Relaxed point defects in CuPN2 (I-42d)

Each is one defect in a periodic cell, named by the atoms that it adds and removes. Nearby atoms may have rearranged, and its site needn't be the most stable one. Unless it was free, the lattice is the bulk crystal's, which may come from another functional.

Cu in place of one N atom (Cu25N47P24, charge +2), relaxed in r2SCAN:
96
Lattice="4.4608 -4.4608 7.6918 -4.4608 4.4608 7.6918 -4.4608 -8.9215 0" pbc="T T T"
Cu -3.516 -7.826 0.898
P -2.213 -4.455 1.903
Cu 0.011 -2.244 1.948
Cu -4.764 -6.533 2.291
N -1.029 0.664 2.849
N -3.332 -5.197 2.869
N -1.106 -3.736 2.876
N -3.292 -9.82 3.027
Cu -2.231 -6.726 3.703
P -0.004 -4.49 3.836
Cu -2.187 -2.242 3.831
Cu -6.691 -6.687 3.878
P -4.435 -4.437 3.855
Cu 2.247 -2.343 3.95
P 0.037 -0.066 3.9
N -3.708 -7.822 4.806
N -5.174 -5.571 4.803
N -0.75 -5.597 4.788
N 0.729 -3.383 4.823
N -3.669 -3.343 4.794
N -0.738 -1.141 4.852
Cu 2.186 -4.515 5.694
P -4.387 -2.207 5.725
Cu -2.227 -8.924 5.793
P -4.439 -6.697 5.767
P -0.009 -6.697 5.754
Cu -2.203 -4.476 5.78
P 0.008 -2.264 5.798
Cu -2.206 -0.011 5.796
Cu -6.674 -4.442 5.917
N -5.556 -7.442 6.721
N -1.117 -7.43 6.715
N 1.124 -5.982 6.713
N -3.343 -5.948 6.728
N -5.528 -2.916 6.666
N -3.3 -1.49 6.723
N 1.151 -1.524 6.725
N -3.318 2.933 6.728
N -1.006 -11.834 6.775
N -1.095 -2.993 6.761
P -6.636 -2.105 7.561
P -2.195 -11.133 7.702
Cu -4.437 -8.941 7.702
Cu -0.002 -8.923 7.655
P -2.223 -6.681 7.68
P 2.231 -6.737 7.66
Cu 0.035 -4.482 7.704
Cu -4.538 -4.443 7.707
P -2.21 -2.241 7.705
Cu -4.392 0.018 7.669
P -2.2 2.191 7.703
N -2.956 -7.793 8.649
N 1.496 -7.828 8.63
N -1.482 -5.574 8.641
N 2.986 -5.637 8.629
N 1.57 -3.357 8.645
N -5.894 -1.06 8.598
N -1.476 -9.994 8.653
N -5.906 -5.644 8.693
N -2.971 -3.345 8.655
N -1.469 -1.127 8.663
N -2.943 1.098 8.668
P -2.218 -8.884 9.622
Cu -4.419 -6.724 9.634
Cu 0.013 -6.694 9.58
P -2.212 -4.458 9.599
P 2.271 -4.502 9.587
Cu -4.521 -2.26 9.578
Cu 0.053 -2.234 9.605
P -2.212 -0.025 9.625
P -6.677 -4.592 9.711
N 1.161 -5.212 10.55
N -1.081 -3.722 10.548
N -3.315 -9.648 10.58
N -1.092 -8.163 10.586
N -3.318 -5.195 10.571
N -5.565 -3.764 10.59
N -3.339 -0.757 10.572
N -1.097 0.724 10.59
P -4.426 -8.917 11.54
Cu -2.206 -6.676 11.509
P -4.431 -4.468 11.534
P 0.043 -4.463 11.489
Cu -2.202 -2.239 11.53
N -3.688 -7.798 12.5
N -5.196 -5.581 12.47
N -0.677 -5.566 12.462
N 0.785 -3.354 12.46
N -3.721 -3.338 12.481
N -0.695 -1.117 12.511
Cu -2.181 -4.382 13.318
P -4.405 -6.643 13.416
P 0.038 -2.273 13.434
N -3.27 -5.797 14.269
N -1.089 -3.007 14.393
Cu -0.337 -0.206 14.965

Cu in place of one N atom (Cu25N47P24, charge -2), loosely relaxed in r2SCAN:
96
Lattice="4.4608 -4.4608 7.6918 -4.4608 4.4608 7.6918 -4.4608 -8.9215 0" pbc="T T T"
P -2.973 -6.536 0.354
Cu -4.439 -6.834 1.936
Cu 0.132 -2.176 1.912
P -2.233 -4.415 1.954
P -2.499 -8.308 2.352
N -3.33 -5.12 2.915
N -1.052 -3.722 2.86
N -1.134 0.733 2.933
N -3.339 -9.64 2.995
P 0.03 -4.481 3.829
P -4.432 -4.432 3.849
Cu -2.164 -2.211 3.792
P -0.036 -0.043 3.914
Cu -2.293 -6.609 3.951
N -3.607 -3.299 4.684
N -5.152 -5.592 4.773
N -0.69 -5.586 4.815
N 0.753 -3.369 4.806
N -0.757 -1.172 4.838
N -3.743 -7.861 4.857
Cu -6.774 -4.455 5.649
Cu -2.231 -4.473 5.729
Cu -2.223 -8.923 5.796
P -4.479 -6.725 5.753
P 0.047 -6.699 5.782
Cu 2.245 -4.459 5.776
P -4.439 -2.341 5.756
P 0.003 -2.278 5.776
Cu -2.292 -0.072 5.759
N -5.418 -3.249 6.519
N -5.612 -7.54 6.604
N -1.125 -11.861 6.707
N -1.083 -7.427 6.737
N -3.316 -6.024 6.681
N -1.099 -3.012 6.744
N -3.329 -1.544 6.718
N 1.103 -1.518 6.73
N -3.334 2.928 6.699
N 1.139 -5.94 6.751
P -6.63 -6.74 7.648
Cu -4.186 -4.49 7.641
P -2.232 -11.141 7.691
Cu -4.459 -8.912 7.687
Cu -0.023 -8.897 7.716
P -2.225 -6.707 7.684
P 2.261 -6.674 7.706
Cu 0.017 -4.474 7.717
P -2.22 -2.25 7.687
Cu -4.562 -0.164 7.708
Cu -6.446 -3.916 8.003
N -5.808 -5.705 8.465
N -1.499 -5.581 8.646
N -1.475 -1.138 8.64
N -2.973 1.051 8.584
N -1.539 -10.021 8.658
N -2.967 -7.799 8.657
N 1.502 -7.743 8.686
N 3.01 -5.548 8.651
N -2.93 -3.336 8.695
N 1.519 -3.343 8.659
N -6.123 -1.119 8.669
Cu -4.562 -2.236 9.5
P -2.243 -8.913 9.625
Cu -0.023 -6.682 9.591
Cu -4.496 -6.63 9.577
P -2.22 -4.473 9.635
P 2.246 -4.46 9.622
Cu 0.007 -2.244 9.632
P -2.242 -0.022 9.577
N -3.366 -9.649 10.574
N -1.127 -8.19 10.586
N -3.31 -5.197 10.617
N 1.128 -5.2 10.556
N -1.088 -3.746 10.579
N -3.334 -0.77 10.557
N -1.138 0.709 10.551
N -5.46 -3.625 10.723
Cu -6.679 -6.691 11.409
Cu -2.249 -11.116 11.547
Cu -2.217 -6.703 11.541
P 0.014 -4.497 11.545
Cu -2.22 -2.243 11.545
P -0.034 0.001 11.526
P -4.413 -4.442 11.582
N -5.241 -5.562 12.447
N -3.785 -7.787 12.465
N -0.686 -5.619 12.492
N 0.73 -3.356 12.486
N -0.742 -1.126 12.5
N -3.646 -3.36 12.568
P -4.498 -6.64 13.409
Cu -2.094 -4.509 13.492
P 0.005 -2.249 13.458
N -3.398 -5.826 14.266
N -1.102 -2.963 14.441
Cu -4.411 -8.88 15.33

Cu in place of one N atom (Cu25N47P24, charge -4), loosely relaxed in r2SCAN:
96
Lattice="4.4608 -4.4608 7.6918 -4.4608 4.4608 7.6918 -4.4608 -8.9215 0" pbc="T T T"
P -3.409 -8.421 1.778
Cu -4.49 -6.488 1.851
Cu 0.031 -2.319 1.89
P -2.185 -4.375 1.984
N -3.589 -9.764 2.926
N -3.269 -5.113 2.944
N -1.05 -3.698 2.939
N -1.32 0.622 3.108
Cu -2.531 -7.025 3.408
Cu -2.199 -2.199 3.85
P -4.405 -4.459 3.868
P 0.054 -4.466 3.887
P -0.133 -0.129 3.946
N -3.61 -3.315 4.711
N -3.767 -7.933 4.825
N -5.121 -5.615 4.778
N 0.787 -3.346 4.839
N -0.645 -5.559 4.855
N -0.807 -1.21 4.951
Cu -2.207 -8.931 5.7
P -4.45 -6.774 5.722
Cu -2.196 -4.501 5.725
P 0.07 -6.695 5.769
Cu 2.268 -4.46 5.807
Cu -6.798 -4.413 5.769
P -4.423 -2.344 5.78
P 0.021 -2.297 5.821
Cu -2.345 -0.044 5.803
N -5.595 -7.547 6.599
N -3.282 -6.077 6.643
N -5.39 -3.255 6.551
N -1.112 -11.836 6.694
N -1.055 -7.446 6.731
N -3.31 -1.557 6.739
N -3.303 2.914 6.669
N 1.138 -5.937 6.775
N -1.077 -3.029 6.794
N 1.111 -1.518 6.766
P -6.587 -6.711 7.642
Cu -4.098 -4.529 7.568
P -2.22 -11.16 7.7
Cu -4.451 -8.915 7.7
Cu 0.03 -8.917 7.682
P -2.199 -6.731 7.667
P 2.242 -6.678 7.727
Cu 0.03 -4.487 7.728
P -2.203 -2.257 7.714
Cu -4.457 -0.075 7.731
P -7.267 -1.981 8.075
Cu -6.223 -3.837 8.188
N -5.745 -5.696 8.45
N -1.496 -5.594 8.635
N -2.929 1.077 8.585
N -1.549 -10.014 8.663
N -2.952 -7.807 8.655
N 1.485 -7.749 8.709
N 2.935 -5.581 8.691
N -2.91 -3.351 8.69
N 1.531 -3.349 8.685
N -1.465 -1.132 8.666
N -5.995 -0.981 8.655
P -2.244 -8.907 9.641
Cu -0.065 -6.718 9.604
Cu -4.471 -6.595 9.6
P -2.221 -4.491 9.636
Cu 0.014 -2.251 9.647
Cu -4.49 -2.186 9.563
P -2.222 0.009 9.594
P 2.2 -4.498 9.671
N 1.036 -5.251 10.545
N -3.365 -9.64 10.588
N -1.109 -8.212 10.603
N -3.283 -5.2 10.633
N -1.097 -3.748 10.581
N -3.31 -0.72 10.58
N -1.12 0.74 10.57
N -5.356 -3.499 10.685
Cu -6.575 -6.457 11.273
Cu -2.215 -11.088 11.505
Cu -2.209 -6.705 11.525
P -4.413 -4.332 11.536
Cu -2.225 -2.232 11.549
P -0.028 0.019 11.543
P -0.017 -4.51 11.56
N -3.768 -7.783 12.475
N -0.692 -5.632 12.523
N -5.179 -5.516 12.453
N 0.704 -3.366 12.486
N -0.734 -1.12 12.5
N -3.568 -3.364 12.636
P -4.461 -6.613 13.411
Cu -2.065 -4.49 13.5
P 0.01 -2.246 13.463
N -3.302 -5.87 14.251
N -1.099 -2.937 14.456
Cu -0.03 -0.02 15.342

Cu in place of one N atom (Cu25N47P24, charge +1, atomic moments summing to 0.9 μB), relaxed in r2SCAN:
96
Lattice="4.4608 -4.4608 7.6918 -4.4608 4.4608 7.6918 -4.4608 -8.9215 0" pbc="T T T"
Cu -3.481 -7.825 0.905
P -2.208 -4.445 1.898
Cu 0.011 -2.241 1.945
Cu -4.742 -6.538 2.296
N -3.326 -5.185 2.872
N -1.11 -3.725 2.886
N -1.015 0.651 2.853
N -3.286 -9.868 3.081
Cu -2.246 -6.745 3.681
P -0.012 -4.487 3.841
Cu -2.201 -2.237 3.845
Cu -6.682 -6.695 3.876
P -4.433 -4.439 3.858
P 0.045 -0.091 3.909
N -3.711 -7.833 4.812
N -5.171 -5.576 4.802
N -0.764 -5.593 4.789
N 0.721 -3.395 4.839
N -3.679 -3.342 4.803
N -0.745 -1.149 4.871
P -0.016 -6.695 5.746
Cu 2.21 -4.503 5.694
P -4.401 -2.202 5.732
Cu -2.222 -8.927 5.802
P -4.441 -6.705 5.766
Cu -2.21 -4.471 5.784
P 0.006 -2.273 5.808
Cu -2.213 -0.007 5.792
Cu -6.679 -4.431 5.931
N -5.555 -7.45 6.72
N -1.117 -7.426 6.715
N -3.347 -5.952 6.729
N 1.122 -5.977 6.703
N -5.547 -2.893 6.666
N -3.302 -1.492 6.724
N 1.154 -1.531 6.732
N -3.309 2.926 6.728
N -0.988 -11.825 6.775
N -1.096 -2.997 6.773
P -6.68 -2.074 7.56
P -2.179 -11.134 7.7
Cu 0.004 -8.93 7.657
P -2.226 -6.681 7.678
P 2.229 -6.731 7.654
Cu 0.04 -4.485 7.71
Cu -4.556 -4.429 7.697
P -2.22 -2.242 7.707
Cu -4.392 0.03 7.671
Cu 0.022 -0.024 7.709
P -2.192 2.185 7.709
N -2.95 -7.799 8.648
N 1.49 -7.813 8.631
N -1.488 -5.573 8.64
N 2.988 -5.636 8.623
N 1.585 -3.358 8.644
N -5.895 -1.025 8.583
N -1.469 -9.996 8.656
N -5.9 -5.676 8.709
N -2.977 -3.345 8.657
N -1.477 -1.132 8.666
N -2.947 1.089 8.667
P -2.212 -8.887 9.623
Cu -4.409 -6.735 9.632
Cu 0.011 -6.688 9.58
P -2.218 -4.457 9.6
P 2.285 -4.502 9.588
Cu -4.551 -2.266 9.576
Cu 0.061 -2.232 9.599
P -2.22 -0.03 9.63
P -6.722 -4.628 9.712
N 1.166 -5.207 10.545
N -1.076 -3.72 10.538
N -3.31 -9.65 10.58
N -1.09 -8.165 10.588
N -3.318 -5.192 10.574
N -5.585 -3.783 10.579
N -3.349 -0.758 10.577
N -1.097 0.706 10.589
P -4.421 -8.916 11.54
Cu -2.203 -6.674 11.503
P -4.448 -4.464 11.522
P 0.046 -4.46 11.485
Cu -2.201 -2.239 11.53
Cu -2.187 2.082 11.652
N -3.687 -7.793 12.495
N -5.202 -5.58 12.462
N -0.67 -5.561 12.453
N 0.787 -3.351 12.456
N -3.74 -3.326 12.462
N -0.686 -1.119 12.507
Cu -2.162 -4.347 13.288
P -4.393 -6.623 13.41
P 0.043 -2.27 13.436
N -3.259 -5.75 14.212
N -1.091 -2.993 14.386
Cu -0.313 -0.199 14.97

Cu in place of one N atom (Cu25N47P24, charge -1, atomic moments summing to 0.8 μB), loosely relaxed in r2SCAN:
96
Lattice="4.4608 -4.4608 7.6918 -4.4608 4.4608 7.6918 -4.4608 -8.9215 0" pbc="T T T"
P -3.023 -6.24 0.372
Cu 0.026 -2.227 1.908
Cu -4.458 -6.713 1.955
P -2.214 -4.345 1.984
N -3.274 -5.137 2.949
N -1.05 -3.677 2.905
N -1.052 0.736 2.878
N -3.344 -9.794 2.993
Cu -2.253 -6.749 3.663
Cu -2.165 -2.161 3.817
Cu -6.673 -6.688 3.873
P 0.011 -4.483 3.857
P -4.403 -4.434 3.859
P 0.026 -0.047 3.874
N -3.589 -3.289 4.686
N -3.704 -7.836 4.809
N -5.129 -5.598 4.776
N -0.754 -5.587 4.798
N -0.734 -1.127 4.848
N 0.732 -3.387 4.852
Cu -6.739 -4.54 5.643
P -4.41 -2.296 5.725
Cu -2.229 -8.923 5.788
P -4.439 -6.714 5.756
P -0.004 -6.692 5.751
Cu -2.22 -4.462 5.763
Cu 2.271 -4.439 5.794
P -0.002 -2.257 5.789
Cu -2.234 -0.019 5.783
N -5.412 -3.208 6.463
N -5.551 -7.472 6.705
N -1.114 -7.418 6.728
N -3.332 -5.982 6.724
N 1.113 -5.949 6.716
N -3.32 -1.517 6.715
N 1.117 -1.509 6.734
N -1.076 -11.848 6.752
N -1.105 -2.99 6.757
N -3.305 2.914 6.762
Cu -4.296 -4.44 7.607
P -2.22 -11.132 7.698
Cu -0.043 -8.825 7.738
P -2.224 -6.689 7.699
P 2.235 -6.66 7.687
Cu -8.852 -4.461 7.714
Cu 0.018 -4.471 7.715
P -2.231 -2.241 7.696
Cu -4.518 -0.111 7.696
Cu 0.012 -0.017 7.715
P -2.198 2.124 7.72
Cu -6.579 -3.611 7.8
N 2.997 -5.536 8.623
N -6.078 -0.988 8.647
N -2.997 1.006 8.623
N -1.543 -10.011 8.667
N -2.945 -7.803 8.668
N 1.486 -7.694 8.715
N -1.503 -5.563 8.658
N -2.96 -3.328 8.694
N 1.525 -3.332 8.66
N -1.484 -1.145 8.665
N -5.9 -5.836 8.782
Cu -4.703 -2.306 9.412
P -2.231 -8.915 9.648
Cu -4.378 -6.766 9.636
Cu -0.038 -6.65 9.611
P -6.709 -4.633 9.641
P -2.227 -4.45 9.639
P 2.267 -4.442 9.611
Cu 0.015 -2.238 9.634
P -2.253 -0.061 9.629
N -3.349 -9.655 10.599
N -1.103 -8.197 10.601
N -3.33 -5.187 10.597
N 1.156 -5.161 10.565
N -5.6 -3.788 10.579
N -1.09 -3.727 10.584
N -3.359 -0.787 10.593
N -1.139 0.675 10.588
Cu -2.218 -6.691 11.535
P -4.476 -4.464 11.533
P 0.031 -4.463 11.541
Cu -2.213 -2.248 11.574
P -0.013 -0.004 11.557
Cu -2.237 2.106 11.574
N -5.272 -5.591 12.417
N -3.756 -7.784 12.489
N -0.675 -5.592 12.473
N -3.749 -3.34 12.481
N 0.757 -3.341 12.507
N -0.716 -1.12 12.54
P -4.493 -6.625 13.406
Cu -2.109 -4.452 13.422
P 0.02 -2.245 13.487
N -3.437 -5.712 14.216
N -1.115 -2.957 14.434

Cu in place of one N atom (Cu25N47P24, charge -3, atomic moments summing to 0.8 μB), loosely relaxed in r2SCAN:
96
Lattice="4.4608 -4.4608 7.6918 -4.4608 4.4608 7.6918 -4.4608 -8.9215 0" pbc="T T T"
P -3.397 -8.464 1.768
Cu -4.474 -6.535 1.837
Cu 0.055 -2.295 1.892
P -2.185 -4.365 1.989
N -3.565 -9.729 2.937
N -3.271 -5.131 2.944
N -1.049 -3.684 2.937
N -1.307 0.644 3.091
Cu -2.472 -7 3.41
Cu -2.202 -2.194 3.849
P -4.408 -4.458 3.873
P 0.051 -4.466 3.884
P -0.137 -0.108 3.954
N -3.611 -3.315 4.713
N -3.759 -7.911 4.81
N -5.126 -5.616 4.776
N -0.666 -5.565 4.84
N 0.787 -3.349 4.838
N -0.797 -1.204 4.942
Cu -2.213 -8.933 5.711
P -4.452 -6.767 5.727
Cu -2.195 -4.489 5.734
P 0.058 -6.695 5.764
Cu 2.263 -4.459 5.804
Cu -6.787 -4.422 5.77
P -4.426 -2.338 5.779
P 0.025 -2.294 5.821
Cu -2.343 -0.047 5.803
N -5.592 -7.551 6.597
N -3.28 -6.076 6.641
N -5.399 -3.243 6.553
N -1.094 -11.849 6.717
N -1.059 -7.45 6.73
N -3.313 -1.553 6.739
N -3.304 2.916 6.677
N 1.131 -5.94 6.766
N -1.074 -3.023 6.792
N 1.124 -1.517 6.762
P -6.581 -6.716 7.642
Cu -4.095 -4.529 7.562
P -2.217 -11.162 7.704
Cu -4.448 -8.917 7.704
Cu 0.027 -8.907 7.698
P -2.2 -6.732 7.67
P 2.234 -6.676 7.723
Cu 0.026 -4.487 7.725
P -2.203 -2.254 7.712
Cu -4.438 -0.055 7.726
P -7.221 -1.963 8.063
Cu -6.212 -3.838 8.192
N -5.734 -5.699 8.444
N -1.499 -5.595 8.637
N -2.926 1.082 8.593
N -1.527 -10.022 8.673
N -2.948 -7.815 8.655
N 1.481 -7.747 8.714
N 2.932 -5.577 8.692
N -2.913 -3.348 8.688
N 1.527 -3.348 8.684
N -1.464 -1.13 8.666
N -5.984 -0.967 8.656
P -2.239 -8.908 9.645
Cu -0.068 -6.709 9.609
Cu -4.481 -6.621 9.601
P -2.226 -4.489 9.634
Cu -4.482 -2.198 9.565
Cu 0.011 -2.25 9.648
P -2.221 0.005 9.597
P 2.191 -4.492 9.671
N -3.362 -9.641 10.59
N -1.105 -8.213 10.604
N -3.301 -5.199 10.622
N 1.041 -5.246 10.556
N -1.103 -3.749 10.582
N -3.318 -0.723 10.577
N -1.122 0.736 10.576
N -5.39 -3.532 10.654
Cu -6.592 -6.483 11.292
Cu -2.239 -11.094 11.518
Cu -2.213 -6.7 11.524
P -4.435 -4.35 11.526
P -0.025 0.018 11.546
P -0.024 -4.506 11.563
Cu -2.224 -2.232 11.552
N -3.762 -7.783 12.481
N -0.701 -5.627 12.526
N -5.19 -5.526 12.458
N 0.702 -3.366 12.491
N -0.734 -1.118 12.505
N -3.597 -3.362 12.606
P -4.462 -6.621 13.415
Cu -2.094 -4.473 13.483
P 0.006 -2.247 13.464
N -3.313 -5.863 14.271
N -1.105 -2.939 14.458
Cu -0.036 -0.069 15.319

Cu in place of one P atom (Cu25N48P23, charge -4), loosely relaxed in r2SCAN:
96
Lattice="4.4608 -4.4608 7.6918 -4.4608 4.4608 7.6918 -4.4608 -8.9215 0" pbc="T T T"
Cu -0.001 -0.001 0.036
P -2.232 -4.465 1.888
Cu -4.252 -6.864 2.109
Cu -0.214 -2.075 2.106
N -3.194 -9.908 2.678
N -1.275 0.976 2.689
N -3.356 -5.182 2.833
N -1.109 -3.75 2.836
Cu -4.452 -8.924 3.836
Cu -2.218 -6.666 3.817
P -4.46 -4.473 3.834
P -0.003 -4.454 3.835
Cu -2.243 -2.257 3.824
N -5.149 -5.55 4.834
N -0.734 -5.586 4.781
N 0.689 -3.374 4.831
N -3.727 -3.338 4.777
N -3.462 -7.637 4.968
N -0.995 -1.283 4.965
Cu -2.404 -9.132 5.552
Cu -2.058 0.204 5.556
Cu -6.676 -4.487 5.717
Cu 2.214 -4.44 5.718
P -4.314 -6.654 5.786
P -0.033 -6.684 5.781
Cu -2.231 -4.464 5.771
P -0.148 -2.271 5.783
P -4.428 -2.242 5.78
N -1.145 -11.89 6.738
N -5.494 -7.388 6.706
N 1.125 -5.959 6.692
N -5.586 -2.969 6.689
N 1.031 -1.539 6.706
N -3.317 2.964 6.74
N -1.093 -7.364 6.8
N -3.369 -1.561 6.8
N -3.322 -5.829 6.855
N -1.142 -3.096 6.85
Cu -4.458 -8.922 7.637
Cu -0.052 -8.949 7.679
P -6.609 -6.698 7.661
P 2.223 -6.66 7.688
P -2.224 -6.645 7.731
Cu -0.032 -4.565 7.706
Cu -4.428 -4.356 7.704
P -6.685 -2.267 7.685
P -2.237 -2.279 7.73
P 2.147 -2.228 7.659
Cu -4.41 0.024 7.682
N -5.816 -5.57 8.534
N 1.357 -3.353 8.536
N -1.579 -10.016 8.584
N 1.495 -7.811 8.616
N 2.898 -5.524 8.622
N -7.358 -3.401 8.62
N -5.957 -1.115 8.613
N -2.882 1.091 8.587
N -2.973 -7.776 8.667
N -1.486 -1.147 8.665
N -1.49 -5.58 8.752
N -2.97 -3.341 8.753
P -2.246 -8.932 9.581
Cu -4.463 -6.696 9.633
P -6.653 -4.59 9.58
P 2.189 -4.339 9.583
Cu 0.004 -2.229 9.633
P -2.215 0.005 9.581
Cu 0.049 -6.704 9.658
P -2.231 -4.463 9.683
Cu -4.513 -2.225 9.658
N 1.083 -5.157 10.544
N -5.552 -3.771 10.548
N -3.352 -9.642 10.574
N -1.122 -8.211 10.558
N -3.333 -5.213 10.642
N -1.131 -3.712 10.644
N -3.341 -0.717 10.555
N -1.11 0.715 10.576
Cu -2.23 -11.141 11.537
P 0 -0.002 11.539
Cu -2.228 2.217 11.531
Cu -2.203 -6.716 11.558
P -4.486 -4.467 11.555
P 0.023 -4.457 11.554
Cu -2.256 -2.205 11.559
N -3.738 -7.81 12.512
N -5.191 -5.581 12.534
N -0.708 -5.572 12.524
N -3.752 -3.351 12.522
N 0.73 -3.342 12.532
N -0.721 -1.112 12.515
P -4.484 -6.705 13.486
Cu -2.229 -4.463 13.472
P 0.023 -2.22 13.487
N -3.355 -5.981 14.436
N -1.107 -2.946 14.436

Cu in place of one P atom (Cu25N48P23, charge -3, atomic moments summing to 0.9 μB), loosely relaxed in r2SCAN:
96
Lattice="4.4608 -4.4608 7.6918 -4.4608 4.4608 7.6918 -4.4608 -8.9215 0" pbc="T T T"
Cu 0.001 -0.003 0.017
P -2.231 -4.467 1.892
Cu -4.318 -6.818 2.043
Cu -0.165 -2.134 2.047
N -3.225 -9.867 2.662
N -1.234 0.903 2.713
N -3.357 -5.188 2.836
N -1.11 -3.746 2.842
Cu -2.216 -6.666 3.813
P -4.455 -4.474 3.839
P -0.003 -4.45 3.839
Cu -2.234 -2.25 3.841
Cu 2.202 -2.222 3.815
Cu -4.432 -8.899 3.855
N -5.154 -5.561 4.831
N -0.736 -5.58 4.787
N 0.695 -3.362 4.832
N -3.721 -3.345 4.785
N -3.48 -7.622 4.959
N -0.972 -1.259 4.963
Cu -2.37 -9.043 5.613
Cu -2.126 0.145 5.628
Cu -6.677 -4.482 5.721
Cu 2.214 -4.445 5.722
P -0.034 -6.687 5.776
P -4.332 -6.645 5.804
Cu -2.226 -4.463 5.786
P -0.135 -2.262 5.789
P -4.428 -2.243 5.78
N -1.14 -11.887 6.734
N -5.506 -7.396 6.707
N 1.116 -5.962 6.699
N -5.584 -2.969 6.692
N 1.051 -1.53 6.709
N -3.322 2.96 6.733
N -1.11 -7.383 6.78
N -3.361 -1.553 6.793
N -3.329 -5.836 6.861
N -1.129 -3.082 6.851
Cu -0.038 -8.939 7.684
P -6.621 -6.699 7.661
P -2.226 -6.651 7.734
P 2.22 -6.674 7.68
Cu -0.025 -4.553 7.703
Cu -4.432 -4.357 7.713
P -6.684 -2.257 7.678
P -2.234 -2.273 7.733
P 2.163 -2.228 7.664
Cu -4.421 0.018 7.687
Cu 0.001 -0.001 7.652
N -5.832 -5.571 8.539
N -1.558 -10.025 8.601
N 1.495 -7.813 8.621
N 2.91 -5.543 8.615
N -7.371 -3.386 8.614
N 1.391 -3.353 8.564
N -5.958 -1.114 8.617
N -2.895 1.095 8.595
N -2.969 -7.787 8.668
N -1.487 -5.585 8.745
N -2.967 -3.341 8.747
N -1.486 -1.139 8.668
P -2.241 -8.933 9.592
Cu -4.464 -6.696 9.632
P -6.655 -4.564 9.564
P 2.193 -4.389 9.579
Cu 0.004 -2.231 9.637
P -2.219 0.007 9.589
Cu 0.039 -6.715 9.652
P -2.23 -4.465 9.678
Cu -4.505 -2.222 9.654
N 1.087 -5.175 10.546
N -5.561 -3.764 10.547
N -3.348 -9.652 10.582
N -1.121 -8.212 10.568
N -3.337 -5.214 10.632
N -1.126 -3.717 10.635
N -3.342 -0.716 10.562
N -1.113 0.726 10.581
Cu -2.207 -11.158 11.497
P -4.486 -4.466 11.546
P -0.002 -0.001 11.541
Cu -2.208 -6.713 11.559
P 0.021 -4.463 11.551
Cu -2.252 -2.211 11.555
N -3.739 -7.807 12.51
N -5.201 -5.576 12.528
N -0.708 -5.578 12.519
N -3.755 -3.35 12.514
N 0.732 -3.344 12.523
N -0.724 -1.113 12.512
P -4.482 -6.7 13.479
Cu -2.231 -4.465 13.461
P 0.017 -2.226 13.479
N -3.354 -5.973 14.428
N -1.112 -2.955 14.426

P in place of one Cu atom (Cu23N48P25, charge +2), loosely relaxed in r2SCAN:
96
Lattice="4.4608 -4.4608 7.6918 -4.4608 4.4608 7.6918 -4.4608 -8.9215 0" pbc="T T T"
Cu -4.447 -6.721 1.891
P -2.245 -4.466 1.94
Cu -0.014 -2.224 1.864
N -3.356 -9.655 2.851
N -3.367 -5.227 2.885
N -1.124 -3.731 2.888
N -1.129 0.715 2.878
Cu -2.228 -6.692 3.841
P -0.004 -4.474 3.84
Cu -2.236 -2.24 3.848
P -0.004 -0.007 3.842
P -4.474 -4.477 3.864
Cu 2.226 -2.231 3.858
Cu -2.22 2.201 3.868
N -3.723 -7.807 4.785
N -5.22 -5.578 4.841
N -0.74 -5.581 4.803
N -3.726 -3.359 4.804
N 0.75 -3.361 4.806
N -0.72 -1.129 4.797
P -4.448 -2.231 5.746
Cu -2.243 -8.915 5.782
P -4.452 -6.708 5.774
P -0.009 -6.694 5.763
Cu -2.227 -4.47 5.764
Cu 2.244 -4.44 5.795
P 0.003 -2.246 5.76
Cu -2.219 -0.004 5.753
Cu -6.832 -4.473 5.911
N -1.118 -7.44 6.723
N -3.341 -5.966 6.728
N 1.111 -5.967 6.724
N -5.583 -2.966 6.702
N -1.108 -2.966 6.724
N -3.348 -1.495 6.718
N 1.146 -1.513 6.716
N -3.266 2.832 6.673
N -1.028 -11.838 6.772
N -5.525 -7.482 6.755
P -6.632 -2.145 7.639
P 0.093 -13.023 7.657
Cu -0.022 -8.917 7.702
P -2.229 -6.7 7.69
P 2.196 -6.725 7.698
Cu -4.456 -4.473 7.684
Cu -0.015 -4.47 7.671
P -2.23 -2.231 7.678
P 2.197 -2.209 7.741
Cu -4.447 0.001 7.681
Cu 0.029 -0.035 7.702
P -2.199 2.164 7.69
N 1.462 -7.858 8.64
N -5.963 -5.576 8.622
N -1.494 -5.582 8.646
N 1.506 -3.376 8.64
N -7.414 -3.295 8.616
N -2.969 -3.349 8.63
N -1.491 -1.125 8.649
N -1.491 -10.044 8.688
N -2.958 -7.817 8.663
N 2.869 -5.67 8.725
N -5.94 -1.104 8.663
N -2.957 1.102 8.676
P -2.235 -8.915 9.644
Cu -4.461 -6.703 9.629
Cu -0.01 -6.71 9.605
P -6.665 -4.499 9.625
P -2.235 -4.46 9.592
P 2.202 -4.5 9.632
Cu -4.446 -2.225 9.586
Cu 0.004 -2.235 9.625
P -2.228 -0.024 9.625
N -3.343 -9.673 10.595
N -1.121 -8.193 10.602
N -3.358 -5.189 10.552
N 1.084 -5.212 10.585
N -5.585 -3.711 10.551
N -1.13 -3.725 10.564
N -3.347 -0.754 10.581
N -1.115 0.723 10.585
Cu -2.231 -6.67 11.513
P -0.028 -4.47 11.526
P -4.454 -4.433 11.506
Cu -2.211 -2.23 11.539
P -0.001 -0.009 11.538
N -3.708 -7.779 12.473
N -5.202 -5.551 12.471
N -0.753 -5.587 12.49
N 0.719 -3.366 12.476
N -3.731 -3.34 12.486
N -0.716 -1.097 12.545
P -4.398 -6.613 13.39
Cu -2.211 -4.414 13.42
P 0.001 -2.272 13.457
N -3.319 -5.901 14.396
N -1.118 -2.972 14.435
